Relaxed surfaces of HfZrO4 (P-1)

Miller indices refer to the conventional cell with roughly a = 7.2 Å, b = 7.6 Å, c = 9.2 Å, alpha = 83.1°, beta = 92.5°, gamma = 116.7°. A slab's termination, or an adsorbate's site, needn't be the most stable one. Unless it was free, the lattice is the bulk crystal's, which may come from another functional.

A (001) slab with CO added as an adsorbate (CHf6O25Zr6), relaxed in r2SCAN with the first 22 atoms held:
38
Lattice="7.209 0 0 -3.4037 6.7643 0 0 0 23.5716" pbc="T T F"
O 3.147 2.481 6.345
O 5.937 2.285 6.627
O 0.988 0.237 6.672
O 0.866 6.534 7.156
Zr 6.336 0.468 7.296
Zr 4.53 3.525 7.349
Zr 2.602 1.009 7.503
O 2.968 5.012 7.455
Hf 1.036 4.548 7.869
O -1.012 4.664 8.191
O 1.193 2.582 8.388
O 4.062 2.315 8.847
O 6.52 0.582 9.308
O 2.141 0.384 9.569
O 1.096 5.115 9.766
Hf 0.759 1.839 10.223
Hf -1.026 5.276 10.23
O 4.226 4.711 10.417
O -0.82 3.11 10.654
Hf 4.432 2.546 10.841
Hf 2.647 5.982 10.849
O 2.31 2.706 11.306
O 4.674 0.673 11.51
O 0.292 0.47 11.764
O -0.652 5.509 12.228
O 2.215 5.24 12.683
O 4.429 3.155 12.891
Hf 2.378 3.279 13.248
Zr 4.214 0.046 13.562
O 0.431 2.794 13.627
Zr -1.118 4.286 13.708
Zr 0.482 0.584 13.768
O 2.542 1.27 13.914
O 5.831 0.789 14.421
O -2.509 5.535 14.465
O 0.269 5.334 14.732
C 2.595 4.138 15.611
O 2.646 4.484 16.677

A (001) slab with CO added as an adsorbate (CHf6O25Zr6), relaxed in r2SCAN with the first 22 atoms held:
38
Lattice="7.209 0 0 -3.4037 6.7643 0 0 0 23.5716" pbc="T T F"
O 3.147 2.481 6.345
O 5.937 2.285 6.627
O 0.988 0.237 6.672
O 0.866 6.534 7.156
Zr 6.336 0.468 7.296
Zr 4.53 3.525 7.349
Zr 2.602 1.009 7.503
O 2.968 5.012 7.455
Hf 1.036 4.548 7.869
O -1.012 4.664 8.191
O 1.193 2.582 8.388
O 4.062 2.315 8.847
O 6.52 0.582 9.308
O 2.141 0.384 9.569
O 1.096 5.115 9.766
Hf 0.759 1.839 10.223
Hf -1.026 5.276 10.23
O 4.226 4.711 10.417
O -0.82 3.11 10.654
Hf 4.432 2.546 10.841
Hf 2.647 5.982 10.849
O 2.31 2.706 11.306
O 4.671 0.674 11.503
O 0.288 0.476 11.76
O -0.657 5.503 12.229
O 2.214 5.241 12.686
O 4.412 3.166 12.881
Hf 2.365 3.275 13.197
Zr 4.189 0.032 13.557
O 0.436 2.808 13.617
Zr 0.465 0.598 13.765
Zr -1.146 4.284 13.764
O 2.538 1.29 13.922
O 5.808 0.813 14.403
O -2.54 5.56 14.458
O 0.258 5.342 14.741
C 5.606 3.095 16.039
O 5.443 2.687 17.072

A (001) slab with H2O added as an adsorbate (H2Hf6O25Zr6), relaxed in r2SCAN with the first 22 atoms held:
39
Lattice="7.209 0 0 -3.4037 6.7643 0 0 0 23.5716" pbc="T T F"
O 3.147 2.481 6.345
O 5.937 2.285 6.627
O 0.988 0.237 6.672
O 0.866 6.534 7.156
Zr 6.336 0.468 7.296
Zr 4.53 3.525 7.349
Zr 2.602 1.009 7.503
O 2.968 5.012 7.455
Hf 1.036 4.548 7.869
O -1.012 4.664 8.191
O 1.193 2.582 8.388
O 4.062 2.315 8.847
O 6.52 0.582 9.308
O 2.141 0.384 9.569
O 1.096 5.115 9.766
Hf 0.759 1.839 10.223
Hf -1.026 5.276 10.23
O 4.226 4.711 10.417
O -0.82 3.11 10.654
Hf 4.432 2.546 10.841
Hf 2.647 5.982 10.849
O 2.31 2.706 11.306
O 4.669 0.674 11.509
O 0.288 0.468 11.77
O -0.671 5.496 12.247
O 2.184 5.229 12.658
O 4.442 3.163 12.906
Hf 2.391 3.265 13.291
Zr 4.218 0.044 13.542
O 0.418 2.789 13.645
Zr -1.109 4.273 13.724
Zr 0.487 0.597 13.763
O 2.537 1.243 13.876
O 5.832 0.762 14.417
O -2.512 5.542 14.517
O 0.28 5.337 14.754
H 3.408 4.819 15.156
O 2.642 4.17 15.273
H 1.802 4.69 15.378

A (001) slab with H2O added as an adsorbate (H2Hf6O25Zr6), relaxed in r2SCAN with the first 22 atoms held:
39
Lattice="7.209 0 0 -3.4037 6.7643 0 0 0 23.5716" pbc="T T F"
O 3.147 2.481 6.345
O 5.937 2.285 6.627
O 0.988 0.237 6.672
O 0.866 6.534 7.156
Zr 6.336 0.468 7.296
Zr 4.53 3.525 7.349
Zr 2.602 1.009 7.503
O 2.968 5.012 7.455
Hf 1.036 4.548 7.869
O -1.012 4.664 8.191
O 1.193 2.582 8.388
O 4.062 2.315 8.847
O 6.52 0.582 9.308
O 2.141 0.384 9.569
O 1.096 5.115 9.766
Hf 0.759 1.839 10.223
Hf -1.026 5.276 10.23
O 4.226 4.711 10.417
O -0.82 3.11 10.654
Hf 4.432 2.546 10.841
Hf 2.647 5.982 10.849
O 2.31 2.706 11.306
O 4.669 0.67 11.499
O 0.286 0.475 11.753
O -0.662 5.483 12.246
O 2.215 5.245 12.693
O 4.408 3.182 12.867
Hf 2.365 3.275 13.198
Zr 0.744 6.75 13.527
O 0.435 2.809 13.629
Zr 0.463 0.623 13.745
Zr -1.193 4.28 13.846
O 2.533 1.277 13.891
O 5.778 0.8 14.423
O -2.542 5.619 14.474
O 0.247 5.34 14.765
H 5.52 2.01 15.268
O 5.371 2.97 15.607
H -1.464 3.068 16.485

A (001) slab with H2O added as an adsorbate (H2Hf6O25Zr6), relaxed in r2SCAN with the first 22 atoms held:
39
Lattice="7.209 0 0 -3.4037 6.7643 0 0 0 23.5716" pbc="T T F"
O 3.147 2.481 6.345
O 5.937 2.285 6.627
O 0.988 0.237 6.672
O 0.866 6.534 7.156
Zr 6.336 0.468 7.296
Zr 4.53 3.525 7.349
Zr 2.602 1.009 7.503
O 2.968 5.012 7.455
Hf 1.036 4.548 7.869
O -1.012 4.664 8.191
O 1.193 2.582 8.388
O 4.062 2.315 8.847
O 6.52 0.582 9.308
O 2.141 0.384 9.569
O 1.096 5.115 9.766
Hf 0.759 1.839 10.223
Hf -1.026 5.276 10.23
O 4.226 4.711 10.417
O -0.82 3.11 10.654
Hf 4.432 2.546 10.841
Hf 2.647 5.982 10.849
O 2.31 2.706 11.306
O 4.662 0.673 11.494
O 0.287 0.477 11.757
O -0.67 5.488 12.245
O 2.214 5.241 12.679
O 4.412 3.17 12.885
Hf 2.355 3.28 13.194
Zr 4.18 0.04 13.552
O 0.428 2.816 13.601
Zr 0.454 0.604 13.764
Zr -1.163 4.254 13.77
O 2.529 1.299 13.923
O 5.801 0.819 14.368
O -2.543 5.569 14.47
O 0.295 5.344 14.746
O -1.251 3.701 16.108
H -0.494 4.315 16.188
H -2.004 4.241 16.383
